Relaxed surfaces of WMoO6 (P21/m)

Miller indices refer to the conventional cell with roughly a = 3.8 Å, b = 3.7 Å, c = 14.2 Å, beta = 103.6°. A slab's termination, or an adsorbate's site, needn't be the most stable one. Unless it was free, the lattice is the bulk crystal's, which may come from another functional.

A (001) slab (2 Mo, 12 O and 2 W atoms), relaxed in r2SCAN+rVV10:
16
Lattice="3.7025 0 0 0 3.8338 0 0 0 27.9522" pbc="T T F"
O 2.777 0.725 7.341
W 2.777 0.64 9.02
O 2.777 2.681 9.278
O 0.926 0.836 9.549
O 2.777 0.821 11.428
O 0.926 2.815 11.704
Mo 0.926 1.079 11.958
O 0.926 0.952 13.621
O 2.777 2.882 14.331
Mo 2.777 2.754 15.994
O 2.777 1.019 16.248
O 0.926 3.013 16.524
O 2.777 2.998 18.403
O 0.926 1.153 18.675
W 0.926 3.194 18.932
O 0.926 3.109 20.611

A (001) slab (2 Mo, 12 O and 2 W atoms), relaxed in r2SCAN+rVV10:
16
Lattice="3.7025 0 0 0 3.8338 0 0 0 27.907" pbc="T T F"
O 2.777 2.405 7.365
Mo 2.777 2.276 9.025
O 2.777 0.536 9.278
O 0.926 2.531 9.557
O 2.777 2.518 11.432
O 0.926 0.672 11.698
W 0.926 2.719 11.958
O 0.926 2.631 13.64
O 2.777 0.721 14.267
W 2.777 0.632 15.949
O 2.777 2.68 16.209
O 0.926 0.833 16.475
O 2.777 0.82 18.35
O 0.926 2.815 18.629
Mo 0.926 1.075 18.882
O 0.926 0.946 20.542

A (001) slab (4 Mo, 24 O and 4 W atoms), relaxed in r2SCAN+rVV10 with the first 18 atoms held:
32
Lattice="3.7025 0 0 0 3.8338 0 0 0 41.7518" pbc="T T F"
O 0.926 2.63 13.637
O 2.777 0.721 14.27
W 2.777 0.631 15.952
O 2.777 2.679 16.209
O 0.926 0.834 16.478
O 2.777 0.823 18.345
O 0.926 2.818 18.624
Mo 0.926 1.083 18.874
O 0.926 0.952 20.537
O 2.777 2.882 21.215
Mo 2.777 2.751 22.878
O 2.777 1.016 23.128
O 0.926 3.011 23.407
O 2.777 2.999 25.274
O 0.926 1.155 25.542
W 0.926 3.203 25.8
O 0.926 3.113 27.482
O 2.777 1.204 28.115
O 2.777 2.402 7.362
Mo 2.777 2.272 9.022
O 2.777 0.532 9.273
O 0.926 2.528 9.554
O 2.777 2.516 11.429
O 0.926 0.67 11.696
W 0.926 2.717 11.955
W 2.777 1.117 29.796
O 2.777 3.164 30.056
O 0.926 1.318 30.322
O 2.777 1.306 32.198
O 0.926 3.301 32.479
Mo 0.926 1.562 32.73
O 0.926 1.432 34.39
